Relaxed point defects in CuHg2BS4 (I-4)

Each is one defect in a periodic cell, named by the atoms that it adds and removes. Nearby atoms may have rearranged, and its site needn't be the most stable one. Unless it was free, the lattice is the bulk crystal's, which may come from another functional.

Cu in place of one S atom (B6Cu7Hg12S23, charge -1), loosely relaxed in r2SCAN:
48
Lattice="2.7475 -8.2426 -5.0941 2.7475 8.2426 -5.0941 8.2426 -2.7475 5.0941" pbc="T T T"
S 7.011 -1.052 -8.738
Hg 5.18 -2.664 -7.872
B 8.232 -0.044 -7.591
S 9.253 -1.242 -6.456
S 7.31 1.207 -6.467
S 3.825 4.346 -6.466
S 3.693 -1.107 -6.426
Hg 5.643 -0.162 -5.183
Hg 5.703 -5.534 -5.097
Cu 8.377 -2.86 -5.076
Cu 2.786 -2.766 -5.07
S 10.107 -3.667 -3.843
S 6.852 -1.842 -3.751
S 4.28 1.775 -3.783
S 6.723 3.762 -3.774
S 4.4 -3.712 -3.746
S 12.305 -1.658 -3.678
S 9.877 1.856 -3.714
S 6.704 -7.356 -3.634
B 5.29 3.027 -2.863
Hg 8.464 -5.369 -2.773
Hg 2.831 -5.404 -2.686
B 5.655 -2.751 -2.613
B 11.047 -2.614 -2.57
Hg 2.519 0.026 -2.513
Hg 7.988 0.443 -2.413
Hg 8.26 5.283 -2.161
Cu 5.485 0.944 -1.974
S 6.575 -3.987 -1.46
S 4.691 -1.416 -1.505
S 10.006 -1.4 -1.521
S 4.524 4.024 -1.509
S 10.06 -7.044 -1.356
S 1.001 1.583 -1.227
S 9.989 3.767 -1.216
Hg 8.339 -2.659 -0.162
Hg 2.853 -2.582 -0.086
Cu 10.915 0.07 -0.085
Hg 8.215 -8.17 -0.001
Cu 5.576 -5.462 -0.031
Hg 7.01 1.828 -0.048
Cu 10.963 5.411 0.028
Cu 5.461 -0.387 0.339
S 9.49 -4.492 1.378
S 9.389 0.948 1.354
S 7.135 -1.185 1.582
B 8.282 -5.424 2.589
B 8.302 -0.02 2.622

Cu in place of one S atom (B6Cu7Hg12S23, charge -3), loosely relaxed in r2SCAN:
48
Lattice="2.7475 -8.2426 -5.0941 2.7475 8.2426 -5.0941 8.2426 -2.7475 5.0941" pbc="T T T"
S 7.005 -1.105 -8.733
Hg 5.102 -2.623 -7.929
B 8.243 -0.077 -7.579
S 9.259 -1.242 -6.403
S 3.637 -1.087 -6.365
S 7.286 1.101 -6.423
S 3.717 4.38 -6.44
Hg 5.688 -5.677 -5.222
Cu 8.406 -3.005 -5.145
Cu 13.658 -2.881 -5.014
Hg 5.643 -0.359 -5.046
Hg 10.993 0.027 -4.989
Cu 2.757 -2.79 -4.915
S 4.565 2.084 -4.379
S 10.201 -3.649 -3.862
S 6.898 3.92 -3.806
S 4.449 -3.817 -3.739
S 6.95 -1.991 -3.731
S 9.845 1.857 -3.684
S 6.695 -7.422 -3.63
S 12.332 -1.641 -3.569
B 5.382 3.12 -3.106
Hg 8.544 -5.327 -2.713
B 5.744 -2.921 -2.592
Hg 2.857 -5.371 -2.463
B 11.004 -2.571 -2.525
Hg 7.818 0.671 -2.484
Hg 2.823 0.35 -2.424
Cu 5.305 0.966 -2.262
Hg 8.342 5.396 -2.158
S 9.858 -1.369 -1.582
S 4.564 3.937 -1.649
S 6.711 -4.114 -1.453
S 4.85 -1.639 -1.488
S 9.97 -6.948 -1.329
S 9.928 3.752 -1.186
S 0.768 1.657 -1.085
Hg 2.86 -2.517 -0.244
Cu 5.554 -5.505 -0.077
Cu 10.777 -0.006 -0.054
Hg 6.724 1.885 -0.085
Hg 8.474 -2.73 -0.017
Cu 5.416 -0.457 0.321
S 9.343 0.932 1.417
S 9.522 -4.424 1.527
S 7.126 -1.134 1.569
B 8.254 -5.381 2.6
B 8.223 0.018 2.708

Hg in place of one S atom (B6Cu6Hg13S23, charge +2), loosely relaxed in r2SCAN:
48
Lattice="2.7475 -8.2426 -5.0941 2.7475 8.2426 -5.0941 8.2426 -2.7475 5.0941" pbc="T T T"
S 7.029 -0.985 -8.783
Hg 5.5 -2.658 -7.502
S 9.198 -1.186 -6.462
S 7.271 1.26 -6.526
S 3.674 4.283 -6.473
S 3.708 -1.205 -6.429
Hg 5.534 0.064 -5.173
Hg 5.443 -5.519 -5.059
Cu 2.739 -2.776 -5.061
Cu 8.271 -2.748 -5.078
S 6.672 3.793 -3.78
S 6.728 -7.261 -3.699
S 9.816 -3.754 -3.736
S 4.308 -3.699 -3.706
S 12.208 -1.769 -3.686
S 6.714 -1.736 -3.742
S 4.26 1.795 -3.722
S 9.749 1.78 -3.749
B 5.25 3.079 -2.855
Hg 8.462 -0.159 -2.78
Hg 8.262 -5.474 -2.583
Hg 2.716 -5.441 -2.579
B 5.529 -2.716 -2.554
B 5.495 -8.223 -2.539
B 11.012 -2.76 -2.542
Hg 2.642 -0.002 -2.499
B 10.953 2.744 -2.548
Hg 8.171 5.556 -2.546
S 10.028 -7.022 -1.396
S 6.47 -3.939 -1.411
S 10.02 -1.587 -1.373
S 4.54 -1.457 -1.443
S 4.535 3.949 -1.384
S 9.956 3.987 -1.445
Hg 6.508 1.416 -1.318
S 0.954 1.505 -1.325
Hg 2.683 -2.621 -0.135
Hg 8.293 -8.254 -0.039
Cu 5.482 -5.462 -0.026
Hg 8.267 -2.838 -0.032
Cu 10.945 -0.035 -0.033
Cu 10.941 5.425 0.032
Hg 8.55 2.773 0.207
Cu 5.378 -0.367 0.301
S 9.446 -4.558 1.405
S 7.135 -1.051 1.412
S 9.548 0.913 1.487
B 8.261 -0.006 2.596

Hg in place of one S atom (B6Cu6Hg13S23, charge -2), loosely relaxed in r2SCAN:
48
Lattice="2.7475 -8.2426 -5.0941 2.7475 8.2426 -5.0941 8.2426 -2.7475 5.0941" pbc="T T T"
Cu 5.474 -0.029 -10.142
S 6.889 -1.067 -8.688
Hg 5.269 -2.688 -7.55
B 8.052 -0.072 -7.491
S 3.711 4.422 -6.567
S 9.073 -1.255 -6.353
S 3.697 -1.084 -6.431
S 7.135 1.185 -6.38
Cu 8.128 2.807 -5.082
Hg 5.672 -5.535 -4.898
Cu 8.188 -2.803 -4.897
Hg 5.519 -0.09 -4.889
S 10.06 -3.628 -3.883
S 4.153 1.873 -3.903
S 9.897 1.973 -3.887
S 4.314 -3.655 -3.71
S 12.283 -1.632 -3.713
S 6.587 3.732 -3.66
Hg 8.982 -6.068 -3.554
S 6.561 -7.424 -3.488
S 6.774 -1.717 -3.517
B 5.182 2.886 -2.682
Hg 2.792 -5.401 -2.638
B 11.061 -2.635 -2.613
Hg 2.735 0.126 -2.614
B 5.516 -2.71 -2.475
Hg 8.141 5.582 -2.533
Hg 8.326 0.474 -2.246
S 6.4 -4.045 -1.48
S 10.007 -1.483 -1.541
S 10.036 4.089 -1.514
S 10.087 -7.126 -1.359
S 4.381 4.079 -1.405
S 4.516 -1.448 -1.344
Hg 5.929 1.411 -1.17
S 1.094 1.497 -1.209
Hg 8.317 -2.949 -0.423
Hg 8.502 2.437 -0.273
Cu 10.905 0.096 -0.205
Hg 8.15 -8.193 -0.08
Cu 11.011 -5.533 -0.05
Hg 2.71 -2.675 0
Cu 5.365 -0.519 0.604
S 9.578 -4.399 1.318
S 7.311 -1.178 1.434
S 9.605 0.854 1.566
B 8.307 -5.323 2.426
B 8.366 -0.104 2.686

Hg in place of one S atom (B6Cu6Hg13S23, charge -1, atomic moments summing to 0.7 μB), loosely relaxed in r2SCAN:
48
Lattice="2.7475 -8.2426 -5.0941 2.7475 8.2426 -5.0941 8.2426 -2.7475 5.0941" pbc="T T T"
S 6.894 -1.062 -8.688
Hg 5.294 -2.689 -7.554
B 8.065 -0.065 -7.496
S 3.721 4.402 -6.535
S 9.077 -1.255 -6.358
S 3.685 -1.095 -6.436
S 7.147 1.193 -6.386
Cu 13.705 -2.785 -5.052
Cu 8.171 2.803 -5.096
Hg 5.518 -0.109 -4.951
Hg 5.597 -5.538 -4.883
Cu 8.198 -2.834 -4.931
S 10.058 -3.617 -3.873
S 4.199 1.844 -3.828
S 9.858 1.922 -3.826
S 4.296 -3.639 -3.714
S 12.277 -1.624 -3.709
S 6.614 3.769 -3.703
S 6.771 -1.742 -3.571
S 6.56 -7.407 -3.506
Hg 8.938 -5.996 -3.496
B 5.214 2.963 -2.733
Hg 2.798 -5.408 -2.635
B 11.055 -2.62 -2.606
Hg 2.718 0.078 -2.584
B 5.527 -2.716 -2.49
Hg 8.13 5.602 -2.54
Hg 8.246 0.352 -2.317
S 6.42 -4.045 -1.498
S 10.014 -1.477 -1.488
S 10.004 4.063 -1.492
S 10.076 -7.109 -1.37
S 4.549 -1.427 -1.368
S 4.404 4.036 -1.4
S 1.065 1.491 -1.237
Hg 6.067 1.497 -1.117
Hg 8.303 -2.96 -0.415
Cu 10.959 0.065 -0.154
Hg 8.592 2.446 -0.199
Hg 8.15 -8.182 -0.082
Cu 10.979 -5.509 -0.037
Hg 2.716 -2.616 -0.046
Cu 5.354 -0.473 0.563
S 9.531 -4.417 1.339
S 7.275 -1.175 1.423
S 9.593 0.845 1.547
B 8.285 -5.365 2.458
B 8.321 -0.108 2.668

B in place of one S atom (B7Cu6Hg12S23, charge +1), loosely relaxed in r2SCAN:
48
Lattice="2.7475 -8.2426 -5.0941 2.7475 8.2426 -5.0941 8.2426 -2.7475 5.0941" pbc="T T T"
Hg 5.25 -2.463 -7.966
Hg 5.434 2.775 -7.62
S 9.199 -1.285 -6.493
S 7.317 1.215 -6.536
S 3.66 -1.183 -6.418
S 3.739 4.339 -6.429
Hg 5.5 0.073 -5.22
Cu 8.242 -2.812 -5.028
Hg 5.284 -5.492 -4.877
S 9.894 -3.765 -3.757
S 6.713 -1.712 -3.763
S 4.219 1.755 -3.815
S 6.723 3.691 -3.829
S 4.328 7.241 -3.764
S 6.746 -7.251 -3.706
S 9.775 1.766 -3.717
S 4.265 -3.588 -3.605
S 12.193 -1.753 -3.648
Hg 8.39 -0.112 -2.82
B 5.536 2.632 -2.802
B 5.536 -8.264 -2.556
Hg 8.327 -5.406 -2.586
B 10.946 -2.738 -2.505
B 5.576 -2.639 -2.497
Hg 2.793 0.015 -2.535
B 10.94 2.75 -2.469
Hg 8.225 5.364 -2.41
S 6.528 -3.906 -1.402
S 9.968 -1.536 -1.356
S 10.034 -6.997 -1.318
S 4.716 -1.336 -1.338
S 0.963 1.492 -1.317
B 5.925 2.112 -1.279
S 9.832 3.771 -1.246
S 4.795 3.569 -1.14
Hg 7.86 2.06 -0.158
Hg 8.26 -8.283 -0.071
Cu 5.563 -5.49 -0.081
Hg 2.914 -2.679 -0.08
Cu 5.851 0.38 -0.069
Cu 10.949 0.041 -0.048
Cu 10.852 5.391 0.001
Cu 10.93 -5.431 0.105
Hg 8.173 -2.684 0.088
S 9.38 -4.459 1.489
S 7.003 -0.935 1.502
S 9.511 0.974 1.484
B 8.258 0.005 2.652

B in place of one S atom (B7Cu6Hg12S23, charge +3), loosely relaxed in r2SCAN:
48
Lattice="2.7475 -8.2426 -5.0941 2.7475 8.2426 -5.0941 8.2426 -2.7475 5.0941" pbc="T T T"
Hg 5.229 -2.439 -7.963
Hg 5.428 2.758 -7.623
S 9.229 -1.259 -6.51
S 7.311 1.217 -6.528
S 3.632 -1.186 -6.41
S 3.741 4.315 -6.426
Hg 5.474 0.078 -5.252
Cu 8.281 -2.727 -5.018
Hg 5.193 -5.573 -4.784
S 9.884 -3.786 -3.771
S 6.696 -1.694 -3.79
S 6.726 3.703 -3.76
S 4.337 7.214 -3.763
S 6.75 -7.26 -3.724
S 12.183 -1.758 -3.658
S 4.219 1.742 -3.725
S 9.744 1.762 -3.725
S 4.254 -3.59 -3.633
Hg 8.416 -0.149 -2.83
B 5.478 2.734 -2.815
B 5.538 -8.261 -2.562
Hg 8.327 -5.439 -2.601
B 10.941 -2.751 -2.531
B 5.559 -2.641 -2.537
B 10.909 2.751 -2.488
Hg 2.735 -0.044 -2.414
Hg 8.31 5.462 -2.398
S 6.521 -3.907 -1.429
S 9.986 -1.548 -1.352
S 4.71 -1.346 -1.35
S 10.05 -6.997 -1.343
S 0.947 1.475 -1.328
S 9.827 3.777 -1.251
B 5.903 2.144 -1.187
S 4.874 3.591 -1.109
Hg 7.933 2.074 -0.213
Hg 8.29 -8.267 -0.079
Cu 5.534 -5.426 -0.053
Hg 2.9 -2.681 -0.135
Cu 5.884 0.361 -0.127
Cu 10.994 -0.006 -0.022
Cu 10.853 5.37 0.036
Cu 10.897 -5.428 0.119
Hg 8.186 -2.717 0.059
S 7.031 -0.929 1.447
S 9.359 -4.477 1.494
S 9.544 0.964 1.482
B 8.269 0.002 2.624

B in place of one S atom (B7Cu6Hg12S23, charge -1), relaxed in r2SCAN:
48
Lattice="2.7475 -8.2426 -5.0941 2.7475 8.2426 -5.0941 8.2426 -2.7475 5.0941" pbc="T T T"
S 7.055 -0.985 -8.797
Hg 5.473 -2.734 -7.664
S 3.707 -1.174 -6.462
S 9.259 -1.24 -6.498
S 7.322 1.212 -6.491
S 3.784 4.355 -6.457
Hg 5.557 -5.496 -5.068
Cu 8.298 -2.828 -5.141
Cu 2.756 -2.738 -5.054
Hg 5.561 -0.032 -5.105
Hg 10.944 0.014 -5.037
S 6.724 -1.875 -3.8
S 4.242 1.773 -3.817
S 6.77 -7.289 -3.711
S 4.271 -3.731 -3.653
S 9.836 -3.722 -3.711
S 12.239 -1.77 -3.7
S 9.848 1.811 -3.698
S 6.709 3.692 -3.723
Hg 2.733 0.091 -2.655
B 5.536 -8.24 -2.551
Hg 2.738 -5.493 -2.59
B 5.548 -2.713 -2.569
B 5.476 2.663 -2.599
Hg 8.238 -5.462 -2.486
B 10.993 -2.705 -2.535
Hg 7.946 0.206 -2.414
Hg 8.279 5.353 -2.359
B 6.366 1.54 -1.686
S 9.965 -1.431 -1.505
S 4.508 3.931 -1.454
S 6.492 -3.924 -1.368
S 4.656 -1.403 -1.408
S 10.013 -7.031 -1.336
S 0.97 1.53 -1.307
S 9.904 3.783 -1.25
Cu 5.95 0.134 -0.224
Cu 10.926 0.066 -0.055
Cu 5.547 -5.487 0.018
Hg 2.879 -2.669 -0.004
Hg 8.307 -2.657 -0.046
Cu 10.938 5.385 -0.022
Hg 7.524 2.269 0.12
S 9.469 -4.441 1.429
S 9.437 0.994 1.44
S 7.044 -1.026 1.486
B 8.248 -5.445 2.592
B 8.272 -0.008 2.615

B in place of one S atom (B7Cu6Hg12S23, charge -3), loosely relaxed in r2SCAN:
48
Lattice="2.7475 -8.2426 -5.0941 2.7475 8.2426 -5.0941 8.2426 -2.7475 5.0941" pbc="T T T"
S 7.019 -1.004 -8.744
Hg 5.4 -2.772 -7.688
Hg 5.482 2.726 -7.664
B 8.238 -0.017 -7.582
S 9.261 -1.231 -6.463
S 3.736 4.339 -6.488
S 3.716 -1.172 -6.437
S 7.274 1.188 -6.432
Hg 5.646 -5.519 -5.139
Cu 2.747 -2.758 -5.071
Cu 8.316 -2.778 -5.063
Cu 2.778 -8.204 -5.03
Hg 5.516 -0.024 -4.99
Hg 10.868 0.084 -4.976
S 6.651 -1.925 -3.788
S 4.271 1.849 -3.804
S 6.702 -7.337 -3.686
S 4.259 -3.824 -3.706
S 9.852 -3.687 -3.657
S 12.196 -1.741 -3.67
S 9.821 1.878 -3.654
S 6.692 3.739 -3.718
Hg 8.351 -5.548 -2.648
B 5.492 -2.833 -2.579
Hg 2.871 0.064 -2.582
B 10.972 -2.687 -2.473
B 5.499 2.704 -2.522
Hg 8.301 5.384 -2.497
Hg 7.751 0.175 -2.238
S 6.506 -4.024 -1.434
S 4.589 -1.597 -1.398
S 9.982 -1.43 -1.438
S 1.016 1.543 -1.357
B 6.212 1.609 -1.44
S 4.528 4.024 -1.449
S 10.016 -7.082 -1.33
S 10.083 3.971 -1.308
Hg 7.784 2.609 -0.311
Cu 5.676 0.156 -0.162
Hg 8.252 -2.686 -0.08
Cu 5.519 -5.475 0.032
Hg 2.788 -2.724 -0.031
Cu 10.923 0.064 -0.007
S 9.522 -4.422 1.399
S 7.011 -0.99 1.429
S 9.388 1.006 1.402
B 8.29 -5.391 2.556
B 8.268 -0.009 2.588

B in place of one S atom (B7Cu6Hg12S23, charge +2, atomic moments summing to 0.8 μB), loosely relaxed in r2SCAN:
48
Lattice="2.7475 -8.2426 -5.0941 2.7475 8.2426 -5.0941 8.2426 -2.7475 5.0941" pbc="T T T"
Hg 5.237 -2.437 -7.966
Hg 5.433 2.776 -7.632
S 9.209 -1.272 -6.502
S 7.313 1.22 -6.538
S 3.648 -1.181 -6.412
S 3.735 4.322 -6.422
Hg 5.491 0.077 -5.24
Cu 8.272 -2.778 -5.021
Hg 5.237 -5.537 -4.831
S 9.899 -3.776 -3.761
S 6.71 -1.705 -3.782
S 4.219 1.741 -3.764
S 6.722 3.695 -3.796
S 4.339 7.23 -3.763
S 6.756 -7.255 -3.72
S 12.189 -1.752 -3.654
S 9.76 1.767 -3.718
S 4.262 -3.587 -3.623
Hg 8.404 -0.132 -2.826
B 5.505 2.683 -2.799
B 5.542 -8.257 -2.562
Hg 8.332 -5.418 -2.596
B 10.946 -2.74 -2.515
B 5.568 -2.636 -2.521
Hg 2.757 -0.02 -2.473
B 10.925 2.752 -2.473
Hg 8.26 5.41 -2.399
S 6.529 -3.901 -1.421
S 9.974 -1.541 -1.351
S 10.042 -6.996 -1.329
S 4.704 -1.344 -1.349
S 0.949 1.481 -1.322
B 5.915 2.127 -1.242
S 9.826 3.773 -1.247
S 4.832 3.576 -1.123
Hg 7.894 2.061 -0.193
Hg 8.271 -8.274 -0.079
Cu 5.554 -5.453 -0.07
Hg 2.909 -2.683 -0.105
Cu 5.87 0.36 -0.11
Cu 10.972 0.007 -0.015
Cu 10.852 5.374 0.025
Cu 10.912 -5.428 0.111
Hg 8.176 -2.697 0.081
S 9.367 -4.468 1.493
S 7.014 -0.933 1.476
S 9.526 0.975 1.488
B 8.26 0.003 2.639

B in place of one S atom (B7Cu6Hg12S23, charge -2, atomic moments summing to 0.7 μB), relaxed in r2SCAN:
48
Lattice="2.7475 -8.2426 -5.0941 2.7475 8.2426 -5.0941 8.2426 -2.7475 5.0941" pbc="T T T"
S 7.054 -0.995 -8.784
Hg 5.472 -2.745 -7.659
S 3.724 -1.171 -6.451
S 9.26 -1.238 -6.486
S 7.3 1.2 -6.473
S 3.767 4.356 -6.482
Hg 5.6 -5.521 -5.094
Cu 8.309 -2.819 -5.117
Cu 2.756 -2.745 -5.072
Hg 5.55 -0.023 -5.039
Hg 10.918 0.035 -5.015
S 6.69 -1.903 -3.806
S 4.251 1.813 -3.814
S 6.764 -7.319 -3.702
S 4.264 -3.784 -3.692
S 9.837 -3.7 -3.675
S 12.222 -1.757 -3.689
S 9.843 1.844 -3.697
S 6.702 3.718 -3.729
Hg 2.729 -5.498 -2.59
B 5.516 -2.768 -2.588
Hg 2.799 0.072 -2.648
B 5.502 2.674 -2.566
B 5.525 -8.244 -2.532
Hg 8.281 -5.486 -2.542
B 10.989 -2.697 -2.507
Hg 8.286 5.343 -2.395
Hg 7.889 0.205 -2.339
B 6.317 1.565 -1.583
S 9.982 -1.428 -1.477
S 6.489 -3.964 -1.398
S 4.605 -1.498 -1.423
S 4.518 3.952 -1.448
S 10.021 -7.052 -1.343
S 0.994 1.524 -1.334
S 9.979 3.852 -1.278
Cu 5.868 0.095 -0.216
Hg 8.28 -2.655 -0.066
Cu 5.523 -5.489 0.02
Hg 2.844 -2.706 -0.022
Cu 10.929 0.074 -0.046
Hg 7.599 2.359 0.005
Cu 10.972 5.435 0.014
S 9.498 -4.429 1.406
S 9.437 1.013 1.431
S 7.041 -1.014 1.471
B 8.269 -5.417 2.563
B 8.288 -0.007 2.597

B in place of one Cu atom (B7Cu5Hg12S24, charge +2), loosely relaxed in r2SCAN:
48
Lattice="2.7475 -8.2426 -5.0941 2.7475 8.2426 -5.0941 8.2426 -2.7475 5.0941" pbc="T T T"
B 5.495 -0.012 -10.176
S 6.84 -0.88 -8.988
Hg 5.45 -2.879 -7.555
S 3.792 -1.259 -6.562
S 9.009 -1.173 -6.552
S 7.176 1.332 -6.545
S 3.715 4.282 -6.46
Cu 8.213 -2.784 -5.071
Hg 5.526 -0.014 -5.117
Cu 2.768 2.654 -5.091
Hg 5.512 -5.471 -4.977
S 12.347 -1.833 -3.984
S 9.834 -3.764 -3.8
S 6.713 -7.265 -3.713
S 4.301 -3.658 -3.729
S 6.74 -1.743 -3.681
S 4.311 1.739 -3.682
S 6.697 3.734 -3.669
S 9.767 1.916 -3.592
B 11.112 -2.846 -2.688
B 5.382 -8.103 -2.613
Hg 2.694 -5.406 -2.617
Hg 8.25 -5.438 -2.561
Hg 2.846 -0.039 -2.601
Hg 8.269 0.032 -2.637
Hg 8.137 5.503 -2.597
B 5.528 -2.725 -2.524
B 5.506 2.732 -2.498
S 10.189 -1.538 -1.586
S 9.985 -7.065 -1.35
S 6.513 -3.936 -1.376
S 6.501 1.526 -1.356
S 4.496 3.942 -1.378
S 4.561 -1.54 -1.342
S 0.884 1.33 -1.163
S 10.098 4.096 -1.155
Hg 7.993 -8.072 -0.19
Hg 8.36 -2.632 -0.158
Hg 2.776 -2.784 -0.077
Cu 5.497 -5.455 -0.003
Cu 10.96 -5.46 -0.01
Cu 5.547 -0.018 0.042
Hg 8.275 2.556 0.163
S 9.48 -4.433 1.413
S 6.988 -1.104 1.454
S 9.449 0.724 1.507
B 8.341 -5.375 2.643
B 8.127 -0.146 2.664

Hg in place of one Cu atom (B12Cu11Hg25S48, charge +1), relaxed in r2SCAN:
96
Lattice="-8.2426 -8.2426 -5.0941 -8.2426 8.2426 5.0941 -5.4951 5.4951 -10.1881" pbc="T T T"
Hg -13.662 0.09 -12.62
S -11.966 -1.551 -11.561
S -15.504 1.547 -11.551
S -10.022 1.525 -11.601
Cu -16.481 0.011 -10.177
Cu -11.017 0.025 -10.192
Hg -13.729 2.785 -10.172
Hg -8.335 2.723 -10.12
S -14.949 -0.974 -8.798
S -9.48 -0.959 -8.801
S -12.535 0.989 -8.803
S -7.049 0.97 -8.817
S -14.96 4.533 -8.799
S -9.468 4.541 -8.781
S -18.02 6.461 -8.785
S -12.525 6.472 -8.809
S -20.34 4.353 -8.666
S -7.135 6.63 -8.663
Hg -11.01 -2.745 -7.671
Hg -10.981 8.213 -7.653
Hg -16.47 8.264 -7.659
B -13.74 0.004 -7.642
B -8.262 0.005 -7.648
Hg -11.013 2.749 -7.616
Hg -16.49 2.76 -7.629
B -19.197 5.488 -7.599
B -13.742 5.504 -7.649
B -8.286 5.507 -7.591
Hg -5.565 2.651 -7.522
S -9.203 -4.268 -6.507
S -12.761 -1.209 -6.483
S -7.282 -1.213 -6.502
S -14.712 1.219 -6.488
S -9.215 1.226 -6.485
S -12.771 4.294 -6.486
S -7.269 4.299 -6.466
S -14.703 6.734 -6.5
S -12.776 9.769 -6.512
S -18.21 4.306 -6.433
S -9.258 6.698 -6.419
Hg -11.009 -5.42 -5.181
Hg -10.955 10.901 -5.185
Cu -8.264 -2.728 -5.097
Hg -10.97 -0.01 -5.126
Hg -5.534 -0.016 -5.108
Cu -19.197 2.758 -5.093
Cu -13.757 2.769 -5.098
Cu -8.236 2.763 -5.089
Hg -5.5 5.497 -5.069
Hg -16.464 5.583 -5.1
Cu -13.729 8.261 -5.093
Hg -13.747 13.716 -5.104
Hg -11.039 5.482 -5.05
S -15.284 3.773 -3.758
S -12.209 -3.73 -3.696
S -6.706 -3.699 -3.727
S -9.784 -1.774 -3.706
S -4.286 -1.777 -3.737
S -17.668 1.772 -3.728
S -12.195 1.776 -3.747
S -6.71 1.771 -3.71
S -9.783 3.72 -3.711
S -4.281 3.715 -3.721
S -12.219 7.284 -3.693
S -9.773 9.222 -3.687
Hg -13.652 -0.073 -2.683
Hg -2.839 0.087 -2.676
B -5.492 -2.737 -2.558
Hg -8.242 -0.009 -2.557
B -10.993 2.738 -2.561
B -16.475 2.792 -2.594
B -5.503 2.757 -2.558
Hg -8.261 5.501 -2.559
B -10.984 -2.757 -2.547
Hg -13.739 5.487 -2.547
B -10.998 8.247 -2.541
S -15.351 1.638 -1.529
S -11.955 -1.544 -1.385
S -6.458 -1.528 -1.396
S -10.03 1.516 -1.406
S -4.532 1.552 -1.385
S -11.967 3.958 -1.409
S -6.474 3.969 -1.41
S -10.022 7.029 -1.391
S -11.957 9.447 -1.352
Hg -8.214 2.695 -0.075
Cu -11.012 0.009 0.002
Cu -5.49 0.013 0
Cu -10.987 5.487 -0.012
Cu -5.485 5.482 -0.018
Hg -8.234 8.233 -0.046
Hg -13.669 2.783 0.075
S -9.434 4.47 1.308
S -7.042 6.46 1.355
B -8.251 5.448 2.483
S -9.389 6.593 3.545

Cu in place of one Hg atom (B12Cu13Hg23S48, charge -1), relaxed in r2SCAN:
96
Lattice="-8.2426 -8.2426 -5.0941 -8.2426 8.2426 5.0941 -5.4951 5.4951 -10.1881" pbc="T T T"
Cu -13.727 -2.741 -15.266
Hg -13.675 -0.096 -12.605
S -15.509 1.511 -11.569
S -10.029 1.518 -11.563
S -12.068 -1.703 -11.433
Cu -11.056 -0.045 -10.226
Hg -13.749 2.749 -10.2
Hg -8.244 2.725 -10.174
S -14.782 -1.087 -8.95
S -9.478 -0.97 -8.79
S -12.522 0.979 -8.807
S -7.016 0.982 -8.771
S -20.451 4.497 -8.787
S -14.955 4.53 -8.805
S -9.421 4.52 -8.77
S -18.064 6.476 -8.758
S -12.524 6.476 -8.806
S -7.025 6.484 -8.789
Hg -11.088 -2.815 -7.778
B -13.737 -0.049 -7.686
Hg -10.989 2.75 -7.66
B -8.248 0.001 -7.637
Hg -16.485 2.751 -7.638
B -19.281 5.484 -7.595
B -13.737 5.497 -7.643
B -8.2 5.496 -7.6
Hg -16.484 8.237 -7.638
Hg -10.987 8.239 -7.641
Hg -5.569 2.829 -7.514
S -9.235 -4.267 -6.523
S -12.744 -1.216 -6.492
S -7.274 -1.221 -6.476
S -14.725 1.17 -6.528
S -9.199 1.232 -6.473
S -18.261 4.267 -6.47
S -12.768 4.277 -6.487
S -14.712 6.704 -6.475
S -9.225 6.707 -6.478
S -12.753 9.785 -6.481
S -7.167 4.439 -6.341
Hg -10.963 -5.489 -5.093
Cu -13.725 -2.751 -5.11
Cu -8.257 -2.772 -5.09
Hg -10.975 -0.005 -5.128
Hg -5.489 0.005 -5.111
Cu -13.738 2.707 -5.126
Cu -8.187 2.802 -5.122
Cu -2.796 2.771 -5.062
Hg -16.499 5.5 -5.078
Hg -10.991 5.476 -5.091
Cu -5.475 5.473 -5.1
Cu -8.203 8.173 -5.055
Cu -13.735 8.262 -5.091
Hg -10.987 10.977 -5.051
S -4.435 3.807 -3.849
S -12.194 -3.727 -3.707
S -6.738 -3.742 -3.665
S -9.783 -1.775 -3.696
S -4.296 -1.782 -3.707
S -17.715 1.772 -3.715
S -12.19 1.764 -3.72
S -6.71 1.767 -3.709
S -15.272 3.702 -3.73
S -9.759 3.724 -3.698
S -12.206 7.259 -3.711
S -9.762 9.189 -3.71
Hg -8.157 5.568 -2.679
B -16.494 2.747 -2.556
B -5.492 2.784 -2.582
Hg -13.753 5.483 -2.558
B -10.989 -2.758 -2.531
B -5.505 -2.756 -2.537
Hg -13.732 -0.002 -2.548
Hg -8.24 -0.002 -2.548
Hg -2.761 -0.01 -2.538
B -10.989 2.748 -2.549
B -10.989 8.231 -2.546
S -11.972 -1.547 -1.373
S -6.456 -1.529 -1.369
S -15.516 1.535 -1.394
S -10.025 1.534 -1.381
S -4.506 1.572 -1.411
S -11.976 3.951 -1.387
S -6.477 3.97 -1.406
S -10.005 7.006 -1.412
S -11.968 9.459 -1.404
Cu -11.025 0.022 0.014
Cu -5.466 0.024 0.007
Hg -13.762 2.753 0.017
Hg -8.236 2.754 -0.032
Cu -10.985 5.503 0.001
Hg -8.26 8.233 -0.011
S -9.451 4.512 1.388
S -7.031 6.468 1.383
B -8.244 5.497 2.55
S -9.224 6.701 3.716
